Relaxed structures: Fm-3m Al(100) on R-3m NaHoS2(10-14)

8 cells of Al(100) on 2 of NaHoS2(10-14), with [010] along [1-210]; the film is strained by +0.2% and −1.1% in the plane and +0.7% along its normal. The learned potential PET-MAD placed the film on the substrate, for up to three pairs of terminations. DFT then relaxed up to 6 Å on each side of the interface, with the rest of the substrate held and the rest of the film rigid, and the same atoms of each slab alone.

The interface (Al48Ho14Na14S28), relaxed in r2SCAN+rVV10:
104
Lattice="7.8649 0 0 0 7.9703 0 0 0 43.2" pbc="T T F"
S 1.969 6.377 6.609
S 5.901 6.377 6.609
Na 0.003 4.295 6.737
Na 3.935 4.295 6.737
S 1.967 2.114 6.817
S 5.899 2.114 6.817
Ho 0.002 0.184 6.901
Ho 3.934 0.184 6.901
S 0 0.345 9.546
S 3.933 0.345 9.546
Ho 1.966 2.267 9.548
Ho 5.899 2.267 9.548
Na 1.965 6.213 9.537
Na 5.897 6.213 9.537
S 3.931 4.143 9.638
S 7.864 4.143 9.638
S 1.966 2.31 12.312
S 5.899 2.31 12.312
Na 0 0.209 12.387
Na 3.932 0.209 12.387
Ho 0 4.194 12.387
Ho 3.932 4.194 12.387
S 1.966 6.079 12.462
S 5.899 6.079 12.462
S 0 4.25 15.111
S 3.932 4.25 15.111
Na 1.966 2.15 15.186
Na 5.899 2.15 15.186
Ho 1.966 6.135 15.186
Ho 5.899 6.135 15.186
S 0 0.049 15.261
S 3.933 0.049 15.261
S 1.966 6.191 17.909
S 5.899 6.191 17.909
Ho 0 0.105 17.985
Ho 3.932 0.105 17.985
Na 0 4.09 17.985
Na 3.932 4.09 17.985
S 1.966 1.989 18.06
S 5.899 1.989 18.06
S 0.001 0.174 20.695
S 3.933 0.174 20.695
Ho 1.967 2.064 20.765
Ho 5.9 2.064 20.765
Na 1.968 6.045 20.776
Na 5.9 6.045 20.776
S 0.001 3.949 20.874
S 3.934 3.949 20.874
S 1.968 2.1 23.456
S 5.9 2.1 23.456
Na 0.002 7.966 23.523
Na 3.935 7.966 23.523
Ho 0.002 3.971 23.583
Ho 3.934 3.971 23.583
S 1.969 5.862 23.677
S 5.902 5.862 23.677
Al 1.977 5.947 26.137
Al 5.91 5.948 26.136
Al 1.979 1.961 26.494
Al 5.911 1.961 26.493
Al 0.011 3.972 26.705
Al 3.944 3.972 26.705
Al 0.012 7.931 26.683
Al 3.944 7.931 26.683
Al 0.013 1.96 28.612
Al 3.945 1.96 28.611
Al 1.979 3.974 28.6
Al 5.911 3.974 28.6
Al 0.013 5.965 28.568
Al 3.945 5.965 28.568
Al 1.979 7.935 28.603
Al 5.911 7.935 28.603
Al 1.979 1.972 30.603
Al 5.911 1.972 30.604
Al 0.012 3.965 30.642
Al 3.945 3.965 30.642
Al 1.978 5.957 30.588
Al 5.911 5.957 30.588
Al 0.012 7.947 30.653
Al 3.945 7.947 30.653
Al 0.012 1.971 32.692
Al 3.945 1.971 32.692
Al 1.978 3.963 32.692
Al 5.911 3.963 32.692
Al 0.012 5.956 32.692
Al 3.945 5.956 32.692
Al 1.978 7.949 32.692
Al 5.911 7.949 32.692
Al 1.979 1.97 34.713
Al 5.911 1.97 34.713
Al 0.012 3.963 34.713
Al 3.945 3.963 34.713
Al 1.979 5.955 34.713
Al 5.911 5.955 34.713
Al 0.012 7.948 34.713
Al 3.945 7.948 34.713
Al 0.013 1.969 36.75
Al 3.946 1.969 36.75
Al 1.98 3.962 36.75
Al 5.912 3.962 36.75
Al 0.013 5.954 36.75
Al 3.946 5.954 36.75
Al 1.98 7.947 36.75
Al 5.912 7.947 36.75

The strained slab of Fm-3m Al(100) alone (Al48), relaxed in r2SCAN+rVV10:
48
Lattice="7.8649 0 0 0 7.9703 0 0 0 24" pbc="T T F"
Al 1.984 1.985 6.91
Al 5.917 1.985 6.91
Al 0.018 3.978 6.91
Al 3.95 3.978 6.91
Al 1.984 5.97 6.91
Al 5.917 5.97 6.91
Al 0.018 7.963 6.91
Al 3.95 7.963 6.91
Al 0.018 1.985 8.929
Al 3.95 1.985 8.929
Al 1.984 3.978 8.929
Al 5.916 3.978 8.929
Al 0.018 5.97 8.929
Al 3.95 5.97 8.929
Al 1.984 7.963 8.929
Al 5.916 7.963 8.929
Al 1.984 1.985 10.94
Al 5.916 1.985 10.94
Al 0.017 3.977 10.94
Al 3.95 3.977 10.94
Al 1.984 5.97 10.94
Al 5.916 5.97 10.94
Al 0.017 7.963 10.94
Al 3.95 7.963 10.94
Al 0.017 1.984 13.013
Al 3.949 1.984 13.013
Al 1.983 3.977 13.013
Al 5.915 3.977 13.013
Al 0.017 5.97 13.013
Al 3.949 5.97 13.013
Al 1.983 7.962 13.013
Al 5.915 7.962 13.013
Al 1.983 1.984 15.034
Al 5.915 1.984 15.034
Al 0.017 3.976 15.034
Al 3.949 3.976 15.034
Al 1.983 5.969 15.034
Al 5.915 5.969 15.034
Al 0.017 7.961 15.034
Al 3.949 7.961 15.034
Al 0.018 1.983 17.071
Al 3.95 1.983 17.071
Al 1.984 3.975 17.071
Al 5.917 3.975 17.071
Al 0.018 5.968 17.071
Al 3.95 5.968 17.071
Al 1.984 7.96 17.071
Al 5.917 7.96 17.071
